Relaxed point defects in Ta3W (Immm)

Each is one defect in a periodic cell, named by the atoms that it adds and removes. Nearby atoms may have rearranged, and its site needn't be the most stable one. Unless it was free, the lattice is the bulk crystal's, which may come from another functional.

Pb in place of one Ta atom (PbTa35W12), relaxed in r2SCAN:
48
Lattice="-9.7727 0 0 -3.2576 -9.2449 0 0 -4.6225 9.2633" pbc="T T T"
W -8.143 -6.937 -0.001
W -4.888 -6.934 0.002
Ta -9.776 -4.623 0.006
Ta -3.254 -4.623 0.004
W -1.633 -2.312 0.001
Ta -3.259 -0.001 0.001
Ta -9.73 -6.889 2.218
Ta -6.518 -6.945 2.24
Ta -3.295 -6.891 2.224
Ta -9.816 -2.356 2.217
Ta -6.478 -2.352 2.218
Ta -3.253 -2.3 2.243
Pb -11.403 -9.245 2.382
Ta -8.154 -9.245 2.399
Ta -4.875 -9.245 2.403
Ta -8.127 -4.606 2.391
Ta -4.887 -4.623 2.39
Ta -1.644 -4.64 2.397
Ta -8.137 -11.557 4.639
Ta -4.886 -11.555 4.64
W -6.515 -9.247 4.639
Ta -11.396 -6.928 4.641
Ta -8.14 -6.935 4.634
Ta -4.899 -6.933 4.641
W -9.772 -4.622 4.624
W -6.514 -4.618 4.632
W -3.26 -4.627 4.639
Ta -8.145 -2.318 4.636
W -9.731 -9.244 4.702
W -3.298 -9.246 4.705
Ta -11.402 -9.243 6.881
Ta -8.133 -9.248 6.886
Ta -4.895 -9.242 6.893
Ta -8.146 -4.626 6.868
Ta -4.874 -4.625 6.859
Ta -1.642 -4.618 6.863
Ta -9.774 -11.556 7.019
Ta -6.516 -11.556 7.027
Ta -3.255 -11.555 7.02
Ta -9.777 -6.936 7.019
Ta -6.513 -6.928 7.02
Ta -3.257 -6.938 7.026
Ta -6.515 -9.243 9.248
W -8.147 -6.934 9.25
Ta -6.482 -4.617 9.211
Ta -0.034 -4.622 9.209
W -11.401 -11.553 9.251
W -4.88 -6.932 9.262

Pb in place of one W atom (PbTa36W11), relaxed in r2SCAN:
48
Lattice="-9.7727 0 0 -3.2576 -9.2449 0 0 -4.6225 9.2633" pbc="T T T"
Ta -6.507 -9.232 0.001
Pb -11.397 -6.931 0.002
W -8.146 -6.933 0.002
W -4.873 -6.928 0.002
Ta -6.513 -4.63 0.002
Ta -9.683 -4.538 0.003
Ta -3.322 -4.518 0.002
W -8.128 -2.301 0.001
W -4.881 -2.308 0.002
W -1.634 -2.315 0.002
Ta -6.439 -0.098 0.002
Ta -0.079 -0.08 0
Ta -6.51 -6.93 2.242
Ta -9.764 -2.308 2.243
Ta -6.515 -2.306 2.247
Ta -9.693 -6.935 2.325
Ta -3.324 -6.931 2.324
Ta -3.251 -2.312 2.25
Ta -11.401 -9.24 2.397
Ta -8.135 -9.247 2.404
Ta -4.883 -9.24 2.402
Ta -8.133 -4.619 2.402
Ta -4.891 -4.617 2.404
Ta -1.616 -4.624 2.398
Ta -11.397 -11.554 4.63
W -9.766 -9.243 4.636
W -6.51 -9.242 4.633
W -3.254 -9.241 4.632
Ta -11.395 -6.93 4.637
W -9.768 -4.62 4.634
W -6.511 -4.614 4.631
W -3.252 -4.625 4.635
Ta -4.861 -2.31 4.613
Ta -1.643 -2.305 4.612
Ta -8.119 -6.935 4.655
Ta -4.901 -6.929 4.655
Ta -9.696 -11.553 6.943
Ta -3.327 -11.549 6.941
Ta -11.392 -9.244 6.871
Ta -8.137 -9.244 6.865
Ta -4.885 -9.237 6.863
Ta -8.146 -4.615 6.869
Ta -4.872 -4.622 6.863
Ta -1.629 -4.62 6.865
Ta -6.51 -11.554 7.025
Ta -9.771 -6.931 7.024
Ta -6.511 -6.927 7.017
Ta -3.247 -6.933 7.02
